Relaxed point defects in ZnP2 (P43212)

Each is one defect in a periodic cell, named by the atoms that it adds and removes. Nearby atoms may have rearranged, and its site needn't be the most stable one. Unless it was free, the lattice is the bulk crystal's, which may come from another functional.

One interstitial C atom (CP64Zn32, charge +1, atomic moments summing to 0.5 μB), loosely relaxed in r2SCAN:
97
Lattice="10.1184 0 0 0 10.1184 0 0 0 18.4323" pbc="T T T"
Zn 3.041 5.924 0.811
Zn 8.313 0.727 0.874
Zn 3.18 0.751 0.851
P 1.384 4.197 0.912
Zn 8.241 5.843 0.894
P 6.616 4.081 1.026
P 1.505 9.176 1.053
P 6.568 9.198 1.073
P 2.369 2.645 2.056
P 7.573 2.538 2.206
P 4.881 4.82 2.219
P 9.985 5.038 2.277
P 2.426 7.648 2.279
P 7.466 7.623 2.267
P 4.942 10.107 2.295
P 10.035 10.064 2.306
C 3.789 3.473 2.622
P 9.134 3.449 3.474
P 4.04 8.533 3.491
P 9.121 8.488 3.494
Zn 0.751 1.784 3.628
Zn 6.008 1.592 3.672
Zn 0.7 6.789 3.657
Zn 5.746 6.917 3.761
P 4.716 3.575 4.081
Zn 8.376 4.35 5.528
Zn 3.323 9.422 5.544
Zn 8.436 9.371 5.552
P 6.764 0.926 5.743
P 1.653 1.013 5.668
P 6.662 6.032 5.742
P 1.635 6.056 5.688
Zn 3.352 4.444 5.778
P 0.087 0.098 6.869
P 5.138 0.077 6.875
P 7.571 2.607 6.924
P 0.063 5.144 6.877
P 2.504 7.679 6.928
P 7.556 7.666 6.929
P 2.5 2.606 6.95
P 5.16 5.197 7.064
P 0.925 3.526 8.121
P 0.937 8.593 8.111
P 6.002 8.599 8.124
P 6.021 3.488 8.156
Zn 4.31 1.809 8.274
Zn 9.363 1.827 8.271
Zn 9.359 6.888 8.272
Zn 4.294 6.961 8.346
Zn 1.842 4.273 10.15
Zn 1.844 9.326 10.147
Zn 6.925 4.263 10.166
Zn 6.913 9.337 10.152
P 3.535 0.899 10.285
P 8.599 0.906 10.287
P 3.523 5.972 10.307
P 8.599 5.965 10.289
P 0.097 0.037 11.517
P 5.154 0.035 11.516
P 2.621 2.464 11.476
P 7.685 2.461 11.49
P 0.097 5.096 11.524
P 5.156 5.097 11.514
P 2.611 7.532 11.497
P 7.678 7.527 11.479
P 1 1.602 12.71
P 6.052 1.602 12.709
P 0.988 6.668 12.718
P 6.051 6.666 12.706
Zn 4.364 3.299 12.85
Zn 9.429 3.292 12.855
Zn 4.366 8.358 12.858
Zn 9.42 8.357 12.85
Zn 1.749 0.674 14.726
Zn 6.796 0.666 14.718
Zn 1.743 5.749 14.732
Zn 6.783 5.748 14.729
P 3.432 4.054 14.874
P 8.466 4.053 14.853
P 3.439 9.101 14.885
P 8.489 9.1 14.87
P 10.028 4.968 16.028
P 2.566 2.431 16.102
P 7.624 2.415 16.085
P 4.999 4.945 16.076
P 2.573 7.485 16.126
P 7.613 7.495 16.114
P 5.003 10.009 16.073
P 10.061 9.999 16.057
P 4.131 1.513 17.292
P 9.189 1.5 17.278
P 4.16 6.578 17.304
P 9.176 6.569 17.296
Zn 0.712 3.21 17.356
Zn 5.835 3.187 17.421
Zn 0.754 8.259 17.447
Zn 5.836 8.286 17.469

One interstitial Ni atom (NiP64Zn32, charge +2), relaxed in r2SCAN:
97
Lattice="10.1184 0 0 0 10.1184 0 0 0 18.4323" pbc="T T T"
Zn 8.281 0.768 0.949
Zn 8.263 5.855 0.905
Zn 3.275 0.536 0.986
Zn 3.332 5.924 0.953
P 6.626 4.144 1.1
P 1.658 4.256 1.148
P 1.519 9.122 1.1
P 6.617 9.178 1.101
P 2.475 2.618 2.288
P 7.522 2.563 2.286
P 5.017 5.012 2.327
P 10.003 4.981 2.264
P 2.467 7.614 2.33
P 7.513 7.614 2.297
P 10.036 10.048 2.308
P 5.016 10.028 2.364
P 4.133 3.427 3.504
P 9.161 3.42 3.501
P 9.137 8.483 3.511
P 4.084 8.482 3.566
Zn 0.703 1.686 3.688
Zn 5.803 1.732 3.686
Zn 0.711 6.79 3.682
Zn 5.78 6.798 3.698
Zn 3.309 4.342 5.545
Zn 8.383 4.344 5.543
Zn 3.32 9.412 5.582
Zn 8.378 9.399 5.551
P 1.631 0.976 5.715
P 6.683 0.972 5.705
P 1.607 6.023 5.7
P 6.694 6.036 5.7
P 0.045 0.079 6.893
P 5.117 0.078 6.909
P 2.485 2.611 6.931
P 7.545 2.6 6.925
P 0.044 5.127 6.9
P 5.117 5.134 6.883
P 2.474 7.654 6.925
P 7.543 7.662 6.933
P 0.923 3.517 8.134
P 5.984 3.52 8.123
P 0.921 8.579 8.126
P 5.979 8.571 8.132
Zn 4.286 1.834 8.273
Zn 9.344 1.829 8.275
Zn 4.278 6.881 8.267
Zn 9.342 6.888 8.271
Zn 1.835 4.285 10.156
Zn 6.88 4.278 10.164
Zn 1.829 9.343 10.155
Zn 6.889 9.34 10.158
P 3.517 0.922 10.295
P 8.578 0.92 10.304
P 3.52 5.984 10.308
P 8.571 5.979 10.297
P 0.078 0.046 11.537
P 5.127 0.043 11.528
P 2.609 2.483 11.499
P 7.654 2.473 11.505
P 0.077 5.115 11.519
P 5.133 5.117 11.547
P 2.6 7.546 11.506
P 7.661 7.542 11.498
P 0.975 1.631 12.716
P 6.023 1.606 12.729
P 0.971 6.681 12.724
P 6.035 6.694 12.731
Zn 9.411 3.32 12.848
Zn 4.341 3.308 12.884
Zn 4.345 8.384 12.887
Zn 9.4 8.377 12.878
Zn 1.685 0.705 14.743
Zn 6.785 0.71 14.749
Zn 1.732 5.801 14.744
Zn 6.798 5.781 14.732
P 3.428 4.13 14.926
P 8.482 4.085 14.867
P 8.48 9.136 14.916
P 3.418 9.16 14.928
P 2.621 2.475 16.144
P 7.61 2.467 16.099
P 5.011 5.017 16.102
P 10.029 5.016 16.068
P 2.562 7.521 16.144
P 7.613 7.514 16.134
P 10.046 10.036 16.12
P 4.978 10 16.167
P 9.118 1.518 17.328
P 4.258 1.657 17.286
P 4.143 6.625 17.33
P 9.178 6.618 17.329
Zn 0.531 3.275 17.448
Zn 5.924 3.333 17.478
Zn 0.769 8.283 17.48
Zn 5.853 8.263 17.523
Ni 2.57 2.574 18.43

One interstitial Ni atom (NiP64Zn32, charge +1, atomic moments summing to 0.7 μB), relaxed in r2SCAN:
97
Lattice="10.1184 0 0 0 10.1184 0 0 0 18.4323" pbc="T T T"
Ni 2.575 2.577 -0.002
Zn 8.281 0.768 0.946
Zn 8.269 5.846 0.927
Zn 3.284 0.559 0.982
Zn 3.293 5.896 0.951
P 6.615 4.136 1.095
P 1.587 4.242 1.123
P 1.529 9.123 1.105
P 6.605 9.181 1.092
P 2.46 2.615 2.28
P 7.514 2.561 2.288
P 5.005 5.014 2.322
P 9.993 5.013 2.314
P 2.462 7.607 2.335
P 7.516 7.626 2.292
P 10.039 10.052 2.307
P 5.011 10.035 2.365
P 4.11 3.441 3.505
P 9.142 3.429 3.511
P 9.135 8.496 3.517
P 4.086 8.481 3.561
Zn 0.705 1.712 3.665
Zn 5.782 1.747 3.687
Zn 0.699 6.795 3.694
Zn 5.783 6.794 3.687
Zn 3.314 4.35 5.539
Zn 8.381 4.346 5.549
Zn 8.372 9.412 5.545
Zn 3.318 9.412 5.575
P 1.626 0.982 5.695
P 6.679 0.984 5.708
P 1.612 6.033 5.706
P 6.687 6.036 5.701
P 0.051 0.082 6.885
P 5.113 0.083 6.905
P 2.487 2.61 6.922
P 7.545 2.609 6.934
P 0.048 5.133 6.903
P 5.112 5.136 6.887
P 2.477 7.662 6.933
P 7.546 7.667 6.925
P 0.928 3.517 8.131
P 5.981 3.524 8.13
P 0.918 8.585 8.128
P 5.985 8.578 8.128
Zn 4.282 1.835 8.272
Zn 9.347 1.828 8.271
Zn 4.284 6.886 8.267
Zn 9.34 6.891 8.271
Zn 1.836 4.283 10.158
Zn 6.886 4.284 10.164
Zn 1.828 9.347 10.158
Zn 6.891 9.34 10.158
P 3.517 0.928 10.3
P 8.585 0.918 10.302
P 3.525 5.982 10.3
P 8.577 5.985 10.301
P 5.133 0.048 11.526
P 0.082 0.051 11.544
P 2.611 2.487 11.508
P 7.661 2.476 11.497
P 0.082 5.114 11.525
P 5.136 5.112 11.543
P 2.608 7.545 11.496
P 7.667 7.546 11.505
P 0.982 1.626 12.734
P 6.032 1.612 12.724
P 0.984 6.679 12.723
P 6.036 6.687 12.729
Zn 4.35 3.314 12.892
Zn 9.411 3.318 12.853
Zn 4.346 8.382 12.88
Zn 9.413 8.372 12.885
Zn 6.793 0.698 14.737
Zn 1.747 5.782 14.745
Zn 6.793 5.783 14.744
Zn 1.712 0.705 14.764
P 3.441 4.11 14.926
P 8.48 4.085 14.868
P 3.428 9.142 14.918
P 8.496 9.135 14.913
P 2.615 2.459 16.15
P 7.606 2.461 16.094
P 5.013 5.005 16.109
P 10.034 5.011 16.065
P 2.562 7.514 16.143
P 7.626 7.516 16.138
P 5.011 9.993 16.116
P 10.052 10.039 16.124
P 9.122 1.528 17.325
P 4.242 1.588 17.307
P 4.136 6.615 17.336
P 9.181 6.606 17.337
Zn 0.556 3.284 17.449
Zn 5.896 3.293 17.48
Zn 0.769 8.282 17.485
Zn 5.845 8.27 17.502

One interstitial Ni atom (NiP128Zn64), relaxed in r2SCAN:
193
Lattice="10.1184 10.1184 0 -10.1184 10.1184 0 0 0 18.4323" pbc="T T T"
Ni 2.66 2.662 0
Zn -1.836 5.839 0.945
Zn 3.246 5.883 0.934
Zn -1.832 10.906 0.937
Zn 3.234 10.901 0.938
Zn 8.283 10.894 0.948
Zn 3.232 15.946 0.939
Zn -1.816 15.968 0.943
Zn -6.843 10.717 0.965
P -3.519 4.134 1.091
P 1.519 4.256 1.056
P -8.578 9.134 1.102
P -3.527 9.207 1.09
P 1.539 9.21 1.095
P 6.595 9.202 1.095
P -3.509 14.28 1.097
P 1.541 14.257 1.096
P 2.451 2.622 2.233
P 4.986 5.037 2.32
P -2.615 7.64 2.278
P 7.505 7.639 2.288
P 2.445 7.65 2.297
P -0.087 10.08 2.32
P 4.977 10.076 2.323
P 10.046 10.054 2.304
P -2.616 12.7 2.286
P 2.447 12.69 2.289
P 7.507 12.69 2.293
P -0.081 15.126 2.326
P 4.979 15.122 2.319
P 2.448 17.713 2.319
P -0.121 5.031 2.357
P -5.133 10.05 2.364
P -0.983 3.433 3.525
P -6.04 8.47 3.545
P -0.993 8.51 3.509
P 4.07 8.515 3.523
P -6.039 13.578 3.491
P -0.99 13.558 3.516
P 4.071 13.558 3.516
P -0.988 18.623 3.514
Zn 0.724 1.734 3.627
Zn -4.339 6.787 3.677
Zn 0.702 6.819 3.687
Zn 5.765 6.822 3.681
Zn -4.359 11.886 3.678
Zn 0.707 11.866 3.677
Zn 5.767 11.865 3.679
Zn 0.691 16.91 3.691
Zn 3.321 4.358 5.53
Zn -1.748 9.42 5.538
Zn 3.317 9.422 5.547
Zn 8.374 9.421 5.538
Zn -1.742 14.476 5.543
Zn 3.318 14.476 5.542
Zn -1.735 4.343 5.555
Zn -6.8 9.41 5.553
P -3.429 6.041 5.705
P 1.623 6.053 5.704
P -8.487 11.115 5.68
P -3.443 11.117 5.702
P 1.619 11.111 5.703
P 6.68 11.114 5.707
P -3.434 16.174 5.7
P 1.618 16.168 5.711
P 0.058 0.093 6.875
P -2.573 2.613 6.947
P 2.493 2.619 6.919
P -5.005 5.143 6.893
P 0.056 5.143 6.895
P 5.113 5.147 6.886
P -7.633 7.674 6.94
P -2.569 7.675 6.929
P 2.489 7.679 6.933
P 7.55 7.679 6.931
P -5.007 10.206 6.898
P 0.049 10.203 6.891
P 5.111 10.207 6.896
P -2.572 12.737 6.935
P 2.486 12.736 6.931
P 0.05 15.262 6.9
P 0.93 3.521 8.122
P -4.136 8.582 8.125
P 0.919 8.584 8.124
P 5.982 8.584 8.124
P -4.14 13.646 8.125
P 0.919 13.638 8.128
P 5.975 13.641 8.131
P 0.919 18.712 8.122
Zn -0.764 1.828 8.275
Zn -5.831 6.89 8.276
Zn -0.773 6.89 8.274
Zn 4.286 6.889 8.275
Zn -0.777 11.947 8.277
Zn 4.28 11.95 8.277
Zn -5.838 11.953 8.276
Zn -0.774 17.015 8.278
Zn -3.229 4.287 10.156
Zn 1.835 4.28 10.157
Zn -3.229 9.346 10.158
Zn 1.828 9.341 10.155
Zn 6.896 9.344 10.155
Zn -8.291 9.354 10.158
Zn -3.229 14.405 10.158
Zn 1.831 14.399 10.155
P -1.536 5.983 10.307
P 3.527 5.978 10.308
P -6.597 11.049 10.311
P -1.535 11.037 10.308
P 3.519 11.037 10.304
P 8.594 11.037 10.31
P -1.535 16.101 10.308
P 3.522 16.093 10.302
P -2.444 2.485 11.493
P -4.975 5.114 11.54
P 0.087 5.112 11.534
P -7.505 7.546 11.486
P -2.443 7.549 11.503
P 2.619 7.547 11.498
P -4.976 10.175 11.537
P 0.085 10.167 11.541
P 5.143 10.168 11.531
P -7.5 12.611 11.514
P -2.44 12.608 11.5
P 2.618 12.604 11.501
P -4.972 15.232 11.545
P 0.088 15.229 11.536
P -2.439 17.669 11.502
P -10.026 10.177 11.557
P -4.077 6.689 12.727
P 0.999 6.676 12.73
P 6.056 6.684 12.732
P -4.065 11.742 12.728
P 0.993 11.737 12.729
P 6.049 11.736 12.721
P 0.996 16.799 12.725
P 0.997 1.632 12.753
Zn -0.709 3.319 12.879
Zn -5.776 8.383 12.877
Zn -0.699 8.37 12.894
Zn 4.357 8.377 12.889
Zn -5.761 13.44 12.903
Zn -0.697 13.436 12.885
Zn 4.357 13.436 12.89
Zn -0.698 18.492 12.894
Zn -3.299 10.82 14.745
Zn 6.791 10.809 14.741
Zn -3.331 5.78 14.755
Zn 1.768 5.759 14.754
Zn -8.384 10.843 14.806
Zn 1.747 10.825 14.755
Zn -3.297 15.883 14.752
Zn 1.747 15.885 14.753
P -1.649 4.079 14.887
P 3.459 4.079 14.941
P -6.685 9.136 14.907
P -1.608 9.125 14.922
P 3.44 9.129 14.915
P 8.504 9.13 14.918
P -1.604 14.189 14.91
P 3.439 14.19 14.916
P -0.069 4.987 16.068
P 2.582 7.503 16.147
P -5.087 9.999 16.074
P -0.039 10.032 16.111
P 5.007 10.038 16.105
P -2.469 12.564 16.136
P 2.571 12.566 16.144
P 7.594 12.567 16.114
P -5.082 15.105 16.111
P -0.042 15.096 16.108
P 5.003 15.098 16.112
P -2.48 17.624 16.144
P 2.571 17.626 16.139
P -0.065 20.166 16.127
P -2.479 7.504 16.155
P -7.495 12.569 16.201
P -0.985 1.54 17.33
P -5.985 6.6 17.34
P -0.913 6.592 17.342
P 4.161 6.61 17.335
P -0.909 11.658 17.338
P 4.138 11.66 17.336
P -0.917 16.714 17.337
P -5.862 11.637 17.376
Zn 0.598 3.276 17.467
Zn -4.28 8.283 17.487
Zn 0.787 8.287 17.495
Zn 5.85 8.302 17.489
Zn -4.236 13.365 17.498
Zn 0.782 13.353 17.495
Zn 5.827 13.351 17.493
Zn 0.775 18.403 17.484
